Relaxed structures from a DFT study of interstitial H in amorphous Ga-Zn oxide (Ga:Zn = 1:5)

They can include metastable forms and reference structures, such as a clean host or a free molecule. Learned potentials proposed many of the starting structures, and made any amorphous part.

A periodic cell (Ga12HO78Zn60, charge +1), relaxed in r2SCAN:
151
Lattice="12.2873 0 0 0 12.2873 0 0 0 12.2873" pbc="T T T"
Zn 11.376 5.874 0.039
Zn 8.337 0.64 0.139
O 7.151 8.657 0.103
O 9.772 7.054 0.339
Zn 2.386 11.944 0.303
Zn 11.472 0.581 0.379
O 1.002 6.179 0.353
O 4.92 10.899 0.578
Zn 3.768 9.49 0.732
O 3.633 1.099 0.898
O 8.783 2.36 0.964
Zn 8.754 5.531 1.117
O 4.165 5.971 1.112
O 12.275 8.778 1.082
O 1.683 3.374 1.153
Zn 2.436 5.127 1.232
Zn 9.153 10.274 1.292
O 10.632 11.458 1.433
O 7.67 11.553 1.376
O 10.682 4.686 1.477
Zn 1.417 7.531 1.637
Zn 5.587 4.651 1.786
Zn 10.658 7.936 1.839
Zn 12.143 3.316 1.967
O 7.149 6.006 1.99
Zn 7.218 8.029 1.959
O 1.639 11.305 2.04
Zn 4.658 12.119 2.009
O 2.98 8.478 2.075
Zn 12.153 10.442 2.061
O 11.784 1.46 2.179
Zn 2.926 2.313 2.236
O 9.013 8.791 2.562
Zn 4.365 7.169 2.681
O 5.636 8.602 2.832
Zn 8.612 2.664 2.925
O 4.285 3.53 2.986
Zn 10.43 0.194 3.134
O 5.877 0.907 3.067
Zn 0.857 0.41 3.208
O 2.045 6.066 3.159
Zn 2.414 9.957 3.225
Ga 7.35 12.074 3.174
O 6.96 3.618 3.439
H 1.03 4.902 3.449
Zn 10.758 5.13 3.587
O 11.12 7.039 3.561
O 8.75 0.829 3.677
O 0.348 4.199 3.671
O 3.97 11.077 3.657
O 11.831 11.297 3.849
O 2.289 1.5 3.923
Ga 5.576 2.514 3.92
O 10.033 3.428 4.046
Zn 7.009 5.538 3.96
Zn 3.44 4.96 4.129
Ga 5.26 9.8 4.14
O 5.045 6.056 4.283
Zn 0.706 7.097 4.28
Zn 9.384 8.014 4.308
O 6.886 10.685 4.326
O 1.441 8.926 4.596
O 8.453 6.407 4.806
Zn 1.232 2.891 4.871
Zn 3.236 0.132 5
Zn 0.397 10.378 5.339
Ga 10.353 2.514 5.573
O 4.543 8.868 5.594
O 5.03 2.08 5.654
O 2.66 4.036 5.659
O 0.487 6.269 5.993
Zn 4.938 6.944 6.019
O 1.248 12.121 5.971
O 12.137 2.4 6.112
O 9.077 8.902 6.104
Zn 7.609 10.258 6.058
O 10.183 0.694 6.202
Zn 2.56 8.483 6.163
O 4.193 11.612 6.543
O 8.792 2.862 6.587
Zn 8.141 6.842 6.637
Ga 3.798 2.983 6.721
Ga 11.879 0.227 6.824
Zn 11.209 6.435 6.845
Zn 5.622 0.576 6.91
O 11.604 10.617 6.938
O 7.4 12.056 6.903
Zn 1.886 5.371 6.974
O 3.184 6.844 7.071
Ga 8.644 1.054 7.207
O 6.361 6.626 7.291
Zn 4.742 9.876 7.33
Ga 10.207 9.556 7.419
Zn 2.416 11.641 7.469
O 2.69 1.788 7.584
O 9.603 5.834 7.606
O 6.673 9.446 7.649
O 2.05 9.69 7.553
Zn 0.851 2.486 7.853
Ga 9.054 4.032 8.022
O 4.313 4.123 8.036
O 11.199 8.102 8.047
Zn 5.9 5.034 8.396
O 1.237 4.273 8.54
O 12.096 0.905 8.587
Zn 0.495 9.2 8.568
O 5.458 1.096 8.784
O 10.555 3.338 8.768
O 9.445 10.507 8.797
Zn 7.513 10.608 8.841
Zn 6.184 7.884 8.898
O 8.524 1.287 9.021
O 7.553 4.262 8.969
Zn 3.251 7.342 8.979
O 4.436 8.909 9.066
Zn 3.602 1.218 9.294
Zn 10.288 6.923 9.338
O 2.623 11.81 9.402
Zn 3.016 4.125 9.497
Zn 10.435 1.651 9.702
Zn 11.919 4.259 9.725
Ga 6.902 0.866 9.86
O 8.537 7.431 9.909
Zn 3.06 9.96 9.932
Zn 0.777 12.129 9.949
O 1.564 8.281 9.98
O 5.915 6.31 10.09
O 12.029 10.435 10.165
Zn 7.748 5.644 10.334
O 3.101 5.884 10.323
O 11.649 6.059 10.383
Ga 10.231 10.901 10.438
O 7.185 11.4 10.496
O 3.095 2.558 10.667
Zn 1.298 6.525 10.738
O 10.069 0.356 11.175
O 11.767 3.033 11.293
O 6.633 1.549 11.542
Zn 4.736 5.743 11.51
Ga 8.704 8.194 11.561
Zn 0.661 9.337 11.552
O 0.884 0.58 11.74
Zn 1.386 2.475 11.704
O 8.667 4.601 11.674
O 9.64 9.75 11.713
O 2.428 10.15 11.77
Zn 4.646 2.217 11.937
Zn 7.321 3.285 12.022
Zn 6.597 10.518 12.129
O 5.509 3.952 12.239
Zn 10.154 3.328 12.273

A periodic cell (Ga12HO78Zn60, charge +1), relaxed in HSE06:
151
Lattice="12.2873 0 0 0 12.2873 0 0 0 12.2873" pbc="T T T"
Zn 11.387 5.858 0.033
Zn 8.317 0.649 0.147
O 7.162 8.653 0.109
O 9.789 7.056 0.343
Zn 2.385 11.948 0.301
Zn 11.472 0.597 0.363
O 1.008 6.187 0.357
O 4.925 10.88 0.609
Zn 3.756 9.483 0.711
O 3.644 1.095 0.9
O 8.772 2.363 0.966
Zn 8.758 5.542 1.111
O 4.17 5.978 1.111
O 12.277 8.782 1.092
O 1.728 3.375 1.16
Zn 2.439 5.141 1.234
Zn 9.155 10.281 1.294
O 10.637 11.466 1.413
O 7.672 11.557 1.382
O 10.681 4.691 1.483
Zn 1.411 7.533 1.649
Zn 5.584 4.662 1.785
Zn 12.174 3.323 1.923
Zn 10.662 7.93 1.851
O 7.154 6.002 1.996
Zn 7.216 8.03 1.965
Zn 12.154 10.458 2.047
O 1.644 11.3 2.036
Zn 4.657 12.115 2.02
O 2.978 8.481 2.068
O 11.787 1.472 2.161
Zn 2.952 2.31 2.245
O 9.021 8.794 2.56
Zn 4.356 7.173 2.684
O 5.636 8.59 2.85
Zn 8.618 2.66 2.94
O 4.301 3.53 2.994
Zn 10.436 0.206 3.107
O 5.876 0.901 3.086
Zn 0.855 0.416 3.181
O 2.042 6.077 3.163
Zn 2.418 9.948 3.222
Ga 7.348 12.071 3.181
H 1.039 4.906 3.431
O 6.97 3.613 3.458
O 0.368 4.196 3.638
Zn 10.792 5.116 3.564
O 11.12 7.038 3.571
O 8.753 0.817 3.667
O 3.966 11.068 3.668
O 11.831 11.308 3.834
O 2.282 1.495 3.92
Ga 5.588 2.515 3.925
Zn 7.004 5.537 3.961
O 10.039 3.432 4.058
Zn 3.441 4.958 4.126
Ga 5.258 9.795 4.141
O 5.035 6.057 4.289
Zn 0.702 7.095 4.307
Zn 9.375 8.016 4.31
O 6.883 10.673 4.313
O 1.435 8.931 4.606
O 8.426 6.429 4.816
Zn 1.234 2.901 4.862
Zn 3.222 0.124 4.999
Zn 0.377 10.387 5.321
Ga 10.371 2.531 5.58
O 4.542 8.874 5.6
O 5.042 2.104 5.657
O 2.663 4.037 5.656
O 0.464 6.229 5.991
Zn 4.922 6.946 6.022
O 1.232 12.12 5.976
O 12.143 2.43 6.113
O 9.086 8.925 6.101
Zn 7.614 10.269 6.053
O 10.194 0.714 6.198
Zn 2.562 8.503 6.173
O 4.183 11.614 6.545
O 8.818 2.874 6.6
Zn 8.131 6.813 6.647
Ga 3.801 2.991 6.714
Ga 11.87 0.213 6.827
O 7.393 12.085 6.825
Zn 5.613 0.582 6.896
Zn 11.204 6.45 6.859
O 11.592 10.615 6.926
Zn 1.875 5.362 6.972
O 3.163 6.847 7.072
Ga 8.631 1.06 7.165
O 6.347 6.627 7.294
Zn 4.76 9.885 7.328
Ga 10.206 9.556 7.418
Zn 2.409 11.627 7.461
O 2.696 1.795 7.568
O 9.603 5.823 7.618
O 2.039 9.683 7.578
O 6.681 9.46 7.657
Zn 0.86 2.478 7.838
Ga 9.058 4.03 8.042
O 4.316 4.12 8.03
O 11.191 8.104 8.049
Zn 5.899 5.034 8.401
O 1.228 4.259 8.549
O 12.086 0.898 8.578
Zn 0.486 9.19 8.588
O 5.456 1.08 8.775
O 10.525 3.33 8.838
O 9.461 10.499 8.807
Zn 6.157 7.879 8.891
Zn 7.54 10.569 8.875
O 8.502 1.245 8.981
O 7.551 4.261 8.968
Zn 3.235 7.348 8.978
O 4.43 8.909 9.06
Zn 3.6 1.216 9.273
Zn 10.297 6.92 9.349
O 2.61 11.819 9.39
Zn 3.014 4.12 9.485
Zn 10.389 1.595 9.644
Ga 6.892 0.846 9.847
Zn 11.923 4.232 9.758
O 8.556 7.428 9.932
Zn 3.046 9.969 9.907
O 1.558 8.273 9.992
Zn 0.773 12.131 9.951
O 5.915 6.311 10.091
O 12.031 10.434 10.175
Zn 7.748 5.65 10.326
O 3.101 5.877 10.318
O 11.658 6.05 10.378
Ga 10.24 10.894 10.449
O 7.157 11.39 10.496
O 3.111 2.551 10.656
Zn 1.302 6.513 10.742
O 10.069 0.355 11.157
O 11.809 3.105 11.39
O 6.642 1.551 11.517
Zn 4.734 5.738 11.507
Ga 8.715 8.191 11.579
Zn 0.673 9.337 11.559
O 0.887 0.589 11.734
Zn 1.416 2.476 11.717
O 8.653 4.607 11.678
O 9.632 9.753 11.713
O 2.435 10.159 11.753
Zn 4.649 2.215 11.931
Zn 7.314 3.284 12.023
Zn 6.593 10.512 12.143
O 5.508 3.948 12.249
Zn 10.134 3.341 12.276

A periodic cell (Ga12HO78Zn60, charge +1), relaxed in r2SCAN:
151
Lattice="12.2873 0 0 0 12.2873 0 0 0 12.2873" pbc="T T T"
Zn 8.347 0.61 0.059
Zn 11.503 5.561 0.096
O 7.217 8.463 0.117
O 9.865 6.865 0.355
Zn 2.183 12.1 0.442
O 1.028 6.247 0.472
O 4.983 10.931 0.472
Zn 11.248 0.735 0.555
O 9.569 1.975 0.682
Zn 3.714 9.646 0.694
O 3.631 1.122 0.927
O 4.202 6.021 1.006
O 12.275 8.826 1.097
Zn 8.803 5.336 1.158
O 1.812 3.394 1.288
Zn 2.462 5.19 1.323
O 7.729 11.506 1.325
Zn 9.262 10.251 1.355
Zn 5.593 4.714 1.534
O 10.572 4.558 1.623
O 10.693 11.472 1.593
Zn 1.413 7.64 1.753
Zn 10.733 7.808 1.821
Zn 4.749 12.132 1.922
O 7.174 5.797 2.034
Zn 7.268 7.879 1.985
O 2.994 8.611 2.018
Zn 12.285 3.464 2.088
Zn 12.245 10.447 2.132
O 1.647 11.444 2.205
Zn 3.022 2.316 2.355
O 11.75 1.607 2.51
O 9.053 8.694 2.532
Zn 9.775 2.28 2.571
Zn 4.248 7.181 2.686
O 5.662 8.498 2.767
O 4.567 3.511 2.918
O 5.992 0.931 2.993
O 2.417 6.149 3.148
Ga 7.42 12.046 3.122
Zn 2.486 10.021 3.315
Zn 0.778 0.436 3.49
Zn 10.387 12.055 3.525
O 8.848 0.77 3.587
Zn 10.537 5.117 3.632
O 11.161 7.005 3.571
O 4.117 11.116 3.588
O 0.2 4.427 3.775
O 2.295 1.582 4.012
Ga 5.707 2.449 3.971
Zn 7.003 5.589 4.022
Ga 5.34 9.745 4.044
O 11.889 11.102 3.991
Zn 3.602 4.869 4.117
Zn 0.711 6.343 4.133
O 9.737 3.405 4.154
O 6.996 10.589 4.204
O 7.076 3.61 4.282
O 5.123 6.047 4.304
Zn 9.492 7.978 4.3
H 8.03 3.356 4.356
O 1.478 8.883 4.479
Zn 1.153 3.096 4.795
O 8.633 6.281 4.763
Zn 3.502 0.273 4.885
O 4.627 8.864 5.51
Zn 0.544 10.237 5.502
O 4.89 1.897 5.582
O 2.729 4.034 5.645
Ga 10.39 2.629 5.655
Zn 4.97 6.992 5.977
Zn 7.548 10.243 6.037
O 1.041 12.229 6.017
O 10.193 0.767 6.149
O 0.661 6.449 6.092
Zn 2.259 8.142 6.065
O 8.989 8.786 6.112
O 12.105 2.813 6.191
O 4.082 11.597 6.5
O 7.342 12.176 6.485
Zn 8.246 6.724 6.591
Ga 3.78 2.908 6.705
O 8.911 2.908 6.816
Ga 11.725 0.059 6.903
Zn 11.323 6.351 6.907
O 11.46 10.521 6.93
Zn 5.572 0.443 6.954
Zn 1.955 5.302 6.996
Ga 8.566 1.048 7.077
O 3.261 6.802 7.087
O 6.44 6.587 7.241
Zn 4.542 9.829 7.21
O 1.853 9.648 7.272
Ga 10.137 9.394 7.423
Zn 2.316 11.654 7.374
O 2.686 1.738 7.601
O 6.568 9.509 7.611
O 9.692 5.699 7.692
Zn 0.855 2.366 7.772
O 11.225 8.023 8.043
O 4.361 3.99 8.058
Ga 9.055 3.998 8.295
Zn 5.861 5.065 8.356
O 1.23 4.181 8.494
O 11.961 0.894 8.594
Zn 0.498 9.204 8.57
Zn 6.017 7.91 8.741
O 5.387 0.87 8.834
O 9.389 10.295 8.838
O 8.407 1.068 8.9
Zn 3.155 7.382 8.96
O 4.308 8.98 9.002
Zn 7.49 10.239 9.031
O 7.448 4.208 9.156
Zn 3.53 1.133 9.317
O 2.445 11.781 9.326
Zn 10.363 6.904 9.405
O 10.289 3.325 9.497
Zn 2.997 4.074 9.483
Zn 10.252 1.369 9.581
Zn 12.034 4.259 9.731
Ga 6.854 0.6 9.864
O 8.627 7.463 9.941
O 5.851 6.394 9.989
O 1.615 8.351 10.008
Zn 3.024 10.035 10.011
O 12.037 10.394 10.125
Zn 0.675 12.173 10.068
O 3.018 5.87 10.248
Zn 7.687 5.837 10.38
O 11.737 6.083 10.386
Ga 10.229 10.739 10.44
O 7.177 11.202 10.572
O 3.024 2.506 10.658
Zn 1.298 6.608 10.852
O 10.041 0.166 11.077
Zn 7.086 3.387 11.069
O 6.789 1.542 11.445
Zn 4.636 5.825 11.401
O 12.017 3.621 11.603
Zn 0.626 9.38 11.596
Zn 10.074 3.371 11.726
O 8.496 4.569 11.664
Ga 8.838 8.077 11.669
O 0.678 0.732 11.831
Zn 1.382 2.579 11.814
O 9.751 9.642 11.805
O 2.323 10.351 11.805
Zn 4.531 2.283 11.972
O 5.437 3.974 11.973
Zn 6.673 10.317 12.26

A periodic cell (Ga12HO78Zn60, charge +1), relaxed in HSE06:
151
Lattice="12.2873 0 0 0 12.2873 0 0 0 12.2873" pbc="T T T"
Zn 8.342 0.617 0.055
Zn 11.511 5.573 0.086
O 7.232 8.481 0.117
O 9.872 6.872 0.36
Zn 2.193 12.095 0.433
O 1.032 6.256 0.467
O 4.99 10.917 0.508
Zn 11.245 0.723 0.551
O 9.57 1.967 0.686
Zn 3.714 9.636 0.692
O 3.637 1.123 0.927
O 4.2 6.016 1.007
Zn 8.8 5.347 1.139
O -0.001 8.819 1.114
O 1.821 3.391 1.281
Zn 2.453 5.195 1.322
Zn 9.26 10.255 1.347
O 7.738 11.514 1.329
Zn 5.592 4.716 1.53
O 10.57 4.548 1.599
O 10.706 11.456 1.591
Zn 1.425 7.637 1.766
Zn 10.736 7.81 1.832
Zn 4.749 12.138 1.933
O 7.176 5.796 2.033
Zn 7.272 7.886 1.979
O 3.006 8.606 2.027
Zn 0.002 3.448 2.064
Zn 12.259 10.443 2.142
O 1.665 11.428 2.192
Zn 3.029 2.317 2.352
O 11.746 1.601 2.5
O 9.064 8.7 2.532
Zn 9.771 2.262 2.577
Zn 4.259 7.183 2.681
O 5.673 8.499 2.774
O 4.569 3.509 2.924
O 6 0.936 3
O 2.388 6.148 3.141
Ga 7.423 12.051 3.123
Zn 2.507 10.016 3.321
Zn 0.793 0.435 3.447
Zn 10.401 12.053 3.504
O 8.856 0.756 3.59
Zn 10.554 5.084 3.6
O 11.147 6.976 3.574
O 4.129 11.118 3.602
O 0.201 4.392 3.76
O 2.297 1.572 4.005
Ga 5.707 2.45 3.973
Zn 6.985 5.589 4.018
Ga 5.357 9.749 4.04
O 11.913 11.13 3.989
Zn 3.591 4.876 4.107
Zn 0.691 6.296 4.141
O 9.729 3.399 4.157
O 7.003 10.598 4.202
O 7.072 3.61 4.288
O 5.103 6.054 4.301
Zn 9.474 7.965 4.298
H 8.023 3.362 4.357
O 1.481 8.91 4.495
Zn 1.149 3.074 4.8
O 8.585 6.308 4.78
Zn 3.507 0.27 4.898
O 4.671 8.878 5.513
Zn 0.539 10.259 5.505
O 4.891 1.907 5.582
O 2.724 4.032 5.634
Ga 10.38 2.625 5.656
Zn 4.952 7.002 5.974
Zn 7.546 10.246 6.039
O 0.652 6.438 6.091
Zn 2.2 8.132 6.087
O 8.996 8.799 6.118
O 1.04 12.234 6.051
O 10.189 0.773 6.161
O 12.093 2.804 6.185
O 4.081 11.601 6.52
O 7.337 12.183 6.49
Zn 8.227 6.738 6.604
Ga 3.779 2.919 6.695
O 8.908 2.906 6.819
Ga 11.718 0.062 6.909
Zn 11.313 6.367 6.91
O 11.444 10.531 6.919
Zn 5.569 0.456 6.958
Zn 1.952 5.293 6.99
Ga 8.562 1.05 7.073
O 3.241 6.806 7.084
O 6.42 6.592 7.244
Zn 4.571 9.831 7.207
O 1.832 9.636 7.299
Ga 10.14 9.401 7.423
Zn 2.312 11.624 7.383
O 2.691 1.759 7.596
O 6.584 9.514 7.631
O 9.685 5.698 7.693
Zn 0.854 2.362 7.759
O 4.357 4.003 8.04
O 11.218 8.028 8.043
Ga 9.052 3.999 8.293
Zn 5.861 5.067 8.357
O 1.216 4.177 8.492
O 11.959 0.893 8.595
Zn 0.486 9.195 8.597
Zn 6.006 7.909 8.741
O 5.393 0.893 8.834
O 8.407 1.055 8.892
O 9.412 10.29 8.851
Zn 3.149 7.386 8.957
O 4.306 8.977 8.998
Zn 7.52 10.254 9.035
O 7.449 4.212 9.151
Zn 3.529 1.136 9.298
O 2.445 11.787 9.331
Zn 10.363 6.903 9.403
O 10.278 3.322 9.491
Zn 2.989 4.068 9.462
Zn 10.248 1.368 9.572
Zn 12.016 4.255 9.73
Ga 6.854 0.61 9.859
O 5.853 6.394 9.995
O 8.64 7.459 9.961
O 1.613 8.342 10.022
Zn 3.02 10.036 9.996
O 12.045 10.394 10.142
Zn 0.675 12.175 10.066
O 3.02 5.861 10.239
Zn 7.687 5.84 10.37
O 11.74 6.081 10.377
Ga 10.244 10.741 10.449
O 3.025 2.506 10.649
O 7.152 11.214 10.563
Zn 1.305 6.591 10.846
O 10.046 0.165 11.072
Zn 7.082 3.397 11.068
O 6.803 1.551 11.433
Zn 4.63 5.817 11.398
O 12.018 3.619 11.601
Zn 0.643 9.377 11.61
O 8.497 4.571 11.656
Ga 8.847 8.082 11.677
O 0.684 0.728 11.832
Zn 1.383 2.573 11.81
Zn 10.077 3.376 11.755
O 9.755 9.643 11.803
O 2.342 10.342 11.799
Zn 4.519 2.289 11.963
O 5.436 3.972 11.976
Zn 6.674 10.334 12.257

A periodic cell (Ga12HO78Zn60, charge -1), relaxed in r2SCAN:
151
Lattice="12.2873 0 0 0 12.2873 0 0 0 12.2873" pbc="T T T"
Zn 10.181 3.312 0.022
O 5.583 3.84 0.008
Zn 11.406 5.852 0.086
Zn 8.355 0.598 0.171
O 7.224 8.646 0.168
Zn 3.86 9.237 0.344
Zn 11.489 0.633 0.42
O 1.007 6.276 0.424
O 9.806 7.04 0.376
Zn 2.377 11.931 0.38
O 4.839 10.85 0.562
O 3.615 1.105 0.926
O 8.82 2.318 0.991
Zn 8.768 5.502 1.117
O 4.159 5.996 1.067
O 12.22 8.867 1.08
O 1.697 3.412 1.193
Zn 2.41 5.183 1.341
Zn 9.169 10.253 1.319
O 7.656 11.51 1.395
O 10.596 11.518 1.436
O 10.657 4.671 1.482
Zn 1.441 7.716 1.617
Zn 5.55 4.734 1.686
Zn 10.686 7.922 1.884
O 7.171 5.952 2.011
Zn 7.216 7.975 2.006
O 3.007 8.649 1.959
Zn 4.657 12.073 1.972
Zn 12.199 3.398 2.125
Zn 12.128 10.503 2.111
O 1.582 11.415 2.108
O 11.79 1.521 2.225
Zn 2.921 2.325 2.266
O 9.021 8.777 2.595
Zn 4.204 7.199 2.695
Zn 8.599 2.608 2.943
O 5.623 8.485 2.88
O 4.334 3.522 2.959
Zn 10.418 0.254 3.144
O 5.865 0.881 3.053
O 2.4 6.217 3.15
Zn 2.426 10.015 3.188
Ga 7.324 12.031 3.192
Zn 0.819 0.454 3.357
O 7.032 3.548 3.606
Zn 10.647 5.1 3.592
O 11.108 6.999 3.575
O 3.999 11.115 3.649
O 8.714 0.78 3.706
O 0.308 4.459 3.7
Ga 5.592 2.497 3.903
O 11.762 11.329 3.89
O 2.255 1.592 3.982
O 10.013 3.37 4.039
Zn 7.014 5.48 3.986
Zn 0.72 6.434 4.119
Ga 5.222 9.758 4.1
Zn 3.521 4.909 4.152
O 5.124 5.983 4.341
Zn 9.41 7.97 4.325
O 6.87 10.608 4.29
O 1.391 8.96 4.46
Zn 1.158 3.118 4.797
O 8.512 6.33 4.804
Zn 3.407 0.283 4.928
Zn 0.405 10.351 5.324
O 4.476 8.849 5.542
O 4.914 1.997 5.603
Ga 10.389 2.601 5.623
O 2.675 4.07 5.69
Zn 4.918 6.961 5.984
Zn 2.338 8.308 6.012
O 1.095 12.178 6.001
O 0.597 6.453 6.058
O 9 8.849 6.127
Zn 7.56 10.271 6.057
O 10.218 0.775 6.226
O 12.128 2.738 6.156
O 4.137 11.633 6.503
O 8.799 2.909 6.616
Zn 8.139 6.803 6.619
Ga 3.764 2.965 6.729
O 7.379 12.149 6.666
Zn 11.254 6.459 6.824
Ga 11.786 0.103 6.914
Zn 5.596 0.532 6.93
O 11.514 10.534 6.925
Zn 1.88 5.349 7.03
O 3.18 6.834 7.043
Ga 8.607 1.085 7.142
Zn 4.577 9.854 7.234
O 6.354 6.643 7.271
Ga 10.133 9.475 7.447
O 1.962 9.65 7.381
Zn 2.354 11.625 7.38
O 2.675 1.767 7.596
O 9.648 5.826 7.586
O 6.577 9.493 7.61
Zn 0.839 2.451 7.81
O 4.333 4.055 8.07
Ga 9.046 4.064 8.058
O 11.175 8.072 8.079
Zn 5.861 5.071 8.405
Zn 0.467 9.242 8.516
O 12.038 0.899 8.608
O 1.254 4.234 8.569
O 5.443 0.979 8.812
Zn 6.043 7.899 8.826
O 9.374 10.445 8.815
O 10.487 3.354 8.893
Zn 3.099 7.427 8.899
O 8.492 1.189 8.969
O 7.527 4.313 8.964
O 4.333 8.962 8.977
Zn 7.446 10.391 8.959
Zn 3.576 1.194 9.3
O 2.57 11.788 9.321
Zn 10.304 6.859 9.364
Zn 3.047 4.146 9.559
Zn 10.363 1.622 9.691
Zn 11.957 4.217 9.757
Ga 6.906 0.757 9.871
O 8.577 7.394 9.958
O 1.503 8.334 9.954
Zn 3.04 9.991 9.979
Zn 0.773 12.154 9.98
O 5.885 6.374 10.062
O 11.984 10.472 10.11
O 3.033 5.955 10.25
Zn 7.676 5.645 10.394
O 11.672 6.028 10.421
Ga 10.193 10.905 10.434
O 7.176 11.294 10.538
O 3.099 2.539 10.675
Zn 1.275 6.586 10.782
O 10.051 0.354 11.174
O 11.811 3.061 11.355
O 6.714 1.463 11.537
Zn 4.561 6.447 11.498
H 4.383 8.177 11.546
Zn 0.58 9.409 11.542
Ga 8.755 8.177 11.597
O 8.666 4.578 11.672
O 9.688 9.74 11.73
O 0.882 0.598 11.761
Zn 1.409 2.489 11.763
O 2.323 10.227 11.757
Zn 4.632 2.234 11.991
Zn 7.353 3.22 12.058
Zn 6.552 10.472 12.213

A periodic cell (Ga12HO78Zn60, charge -1), relaxed in HSE06:
151
Lattice="12.2873 0 0 0 12.2873 0 0 0 12.2873" pbc="T T T"
Zn 10.164 3.322 0.024
O 5.586 3.816 0.034
Zn 11.413 5.843 0.075
Zn 8.347 0.605 0.173
O 7.232 8.647 0.174
Zn 11.488 0.63 0.407
O 1.007 6.282 0.42
O 9.817 7.041 0.378
Zn 3.858 9.249 0.36
Zn 2.37 11.938 0.375
O 4.853 10.847 0.58
O 3.618 1.102 0.928
O 8.816 2.317 0.998
Zn 8.766 5.514 1.104
O 4.162 6.003 1.061
O 12.228 8.86 1.101
O 1.729 3.412 1.189
Zn 2.412 5.193 1.327
Zn 9.167 10.254 1.319
O 7.663 11.514 1.398
O 10.605 11.509 1.424
O 10.658 4.672 1.48
Zn 1.436 7.701 1.648
Zn 5.546 4.744 1.682
Zn 10.69 7.91 1.895
O 7.175 5.951 2.015
Zn 7.214 7.977 2.01
O 3.005 8.643 1.961
Zn 4.66 12.078 1.977
Zn 12.224 3.394 2.083
Zn 12.13 10.506 2.115
O 1.584 11.408 2.101
O 11.789 1.524 2.204
Zn 2.939 2.325 2.271
O 9.032 8.776 2.595
Zn 4.204 7.2 2.691
O 5.622 8.488 2.885
Zn 8.591 2.601 2.959
O 4.339 3.523 2.97
Zn 10.421 0.257 3.119
O 5.87 0.882 3.064
O 2.372 6.22 3.139
Zn 2.438 10.016 3.181
Ga 7.324 12.031 3.193
Zn 0.818 0.46 3.321
O 7.029 3.547 3.623
Zn 10.67 5.067 3.559
O 11.101 6.975 3.58
O 8.719 0.768 3.697
O 0.316 4.418 3.685
O 4.005 11.114 3.656
Ga 5.593 2.497 3.908
O 11.764 11.348 3.885
O 2.253 1.58 3.976
Zn 6.999 5.48 3.986
O 10.004 3.365 4.056
Zn 3.51 4.914 4.141
Zn 0.704 6.377 4.138
Ga 5.226 9.76 4.098
O 5.103 5.994 4.336
Zn 9.402 7.962 4.325
O 6.87 10.606 4.282
O 1.403 8.995 4.476
Zn 1.16 3.097 4.807
O 8.47 6.357 4.818
Zn 3.391 0.27 4.938
Zn 0.391 10.371 5.315
O 4.485 8.858 5.545
O 4.921 2.014 5.607
Ga 10.39 2.595 5.629
O 2.674 4.071 5.682
Zn 4.906 6.962 5.986
Zn 2.36 8.348 6.016
Zn 7.568 10.277 6.048
O 1.102 12.176 6.015
O 0.571 6.407 6.058
O 9.017 8.87 6.124
O 10.217 0.775 6.231
O 12.125 2.716 6.158
O 4.137 11.634 6.513
O 8.811 2.906 6.63
Zn 8.127 6.797 6.633
O 7.372 12.16 6.641
Ga 3.766 2.977 6.72
Zn 11.24 6.469 6.834
Ga 11.789 0.108 6.909
Zn 5.592 0.546 6.923
O 11.514 10.544 6.922
Zn 1.88 5.347 7.026
O 3.163 6.844 7.038
Ga 8.6 1.081 7.126
Zn 4.619 9.863 7.234
O 6.338 6.643 7.273
Ga 10.141 9.484 7.442
O 1.958 9.637 7.42
Zn 2.354 11.597 7.385
O 2.682 1.782 7.585
O 9.638 5.82 7.596
O 6.597 9.494 7.615
Zn 0.848 2.449 7.807
O 4.33 4.065 8.057
Ga 9.046 4.059 8.069
O 11.167 8.077 8.078
Zn 5.861 5.07 8.411
Zn 0.457 9.235 8.541
O 12.035 0.895 8.603
O 1.244 4.229 8.574
O 5.446 0.99 8.806
Zn 6.027 7.892 8.825
O 9.398 10.44 8.824
O 8.482 1.159 8.948
O 10.467 3.348 8.927
Zn 3.083 7.448 8.892
O 7.525 4.309 8.961
O 4.338 8.966 8.972
Zn 7.481 10.39 8.957
Zn 3.576 1.2 9.278
O 2.568 11.799 9.319
Zn 10.302 6.864 9.367
Zn 3.046 4.151 9.544
Zn 10.341 1.586 9.649
Zn 11.948 4.208 9.77
Ga 6.898 0.749 9.863
O 8.584 7.39 9.981
O 1.496 8.331 9.972
Zn 3.045 10.004 9.969
Zn 0.773 12.151 9.979
O 5.884 6.371 10.064
O 11.99 10.47 10.13
O 3.029 5.961 10.237
Zn 7.673 5.643 10.386
O 11.672 6.028 10.412
Ga 10.205 10.898 10.445
O 7.142 11.289 10.522
O 3.106 2.541 10.665
Zn 1.275 6.579 10.78
O 10.052 0.349 11.163
O 11.831 3.111 11.406
O 6.729 1.459 11.522
Zn 4.546 6.476 11.488
H 4.388 8.207 11.523
Ga 8.76 8.174 11.611
Zn 0.602 9.407 11.559
O 8.651 4.577 11.677
O 9.677 9.741 11.729
O 2.338 10.236 11.749
O 0.881 0.608 11.753
Zn 1.421 2.492 11.764
Zn 4.622 2.233 11.985
Zn 7.35 3.21 12.068
Zn 6.556 10.473 12.21
